Relaxed structures from a DFT study of the aqueous cleavage of the In-O bond of In(OH)2(H2O)-OGa(OH)2(H2O) (a cluster model of an oxide of In, Ga, Zn or Sn, such as IGZO or ITO) by HF; 3 further explicit waters

They can include metastable forms and fragments. Learned potentials proposed many of the starting structures.

The reactants' complex (1 F, 1 Ga, 15 H, 1 In and 10 O atoms, singlet), relaxed in B3LYP-D4 in a continuum of water:
28
pbc="F F F"
O 0.856 -1.436 2.554
Ga 0.268 0.326 2.373
O 1.781 1.41 2.189
O -0.885 1.014 3.625
O -0.49 0.176 0.649
In 0.647 -0.302 -1.124
O -0.473 1.404 -2.094
O 2.229 1.12 -0.365
O 1.859 -0.713 -2.745
F -2.26 1.8 -0.376
O -1.08 -1.574 -1.812
O 1.413 -2.05 0.085
O -3.351 -0.42 -1.146
H 1.55 -1.541 3.221
H 1.62 2.327 2.457
H -1.643 0.43 3.775
H 2.142 1.296 0.631
H -1.219 1.688 -1.462
H 3.135 0.811 -0.52
H 1.372 -1.265 -3.375
H -1.976 -1.174 -1.572
H 0.087 2.183 -2.236
H -1.065 -2.461 -1.417
H -1.201 0.833 0.419
H 1.281 -1.894 1.08
H 2.361 -2.207 -0.05
H -3.929 -0.258 -1.906
H -3.025 0.48 -0.857

The products' complex (1 F, 1 Ga, 15 H, 1 In and 10 O atoms, singlet), relaxed in B3LYP-D4 in a continuum of water:
28
pbc="F F F"
O -0.737 2.036 1.476
Ga 0.235 2.494 -0.05
O 1.003 4.17 -0.074
O -1.074 2.162 -1.345
O 1.639 1.25 -0.246
In -1.113 -1.724 -0.236
O 0.649 -3.007 0.544
O -2.393 -0.003 -0.853
O -1.388 -2.945 -1.898
F -2.584 -2.613 0.929
O 0.467 -0.721 -1.508
O -0.572 -0.556 1.571
O 2.127 -0.841 1.404
H -0.338 2.377 2.29
H 0.334 4.87 -0.083
H -0.717 2.151 -2.245
H -3.057 0.234 -0.186
H 1.018 -3.566 -0.16
H -1.874 0.856 -1.057
H -2.083 -3.591 -1.706
H 1.13 -1.363 -1.807
H 1.376 -2.399 0.822
H 0.978 0.025 -1.06
H 2.397 1.621 -0.722
H -0.719 0.447 1.533
H 0.395 -0.649 1.748
H 2.802 -0.692 2.083
H 2.1 -0.026 0.837

An intermediate (1 F, 1 Ga, 15 H, 1 In and 10 O atoms, singlet), relaxed in B3LYP-D4 in a continuum of water:
28
pbc="F F F"
O 0.405 -0.146 2.388
Ga -0.062 -1.843 1.76
O -1.918 -1.956 1.623
O 0.838 -3.173 2.639
O 0.426 -1.635 -0.067
In -0.418 -0.095 -1.385
O 2.634 0.709 1.084
O -2.372 -1.073 -0.8
O -1.261 1.513 -2.437
F -0.116 -1.336 -3.017
O 1.663 0.751 -1.416
O -0.711 1.259 0.448
O 0.871 3.109 -2.508
H 0.244 0.008 3.331
H -2.256 -2.846 1.803
H 0.459 -4.046 2.454
H -3.116 -0.45 -0.809
H 2.895 1.579 1.422
H -2.311 -1.435 0.145
H -1.511 1.228 -3.328
H 1.58 1.685 -1.742
H 1.868 0.428 1.648
H 2.049 0.792 -0.494
H 1.377 -1.738 -0.226
H -0.34 0.838 1.278
H -1.652 1.416 0.625
H 0.738 3.84 -1.887
H -0.003 2.617 -2.532
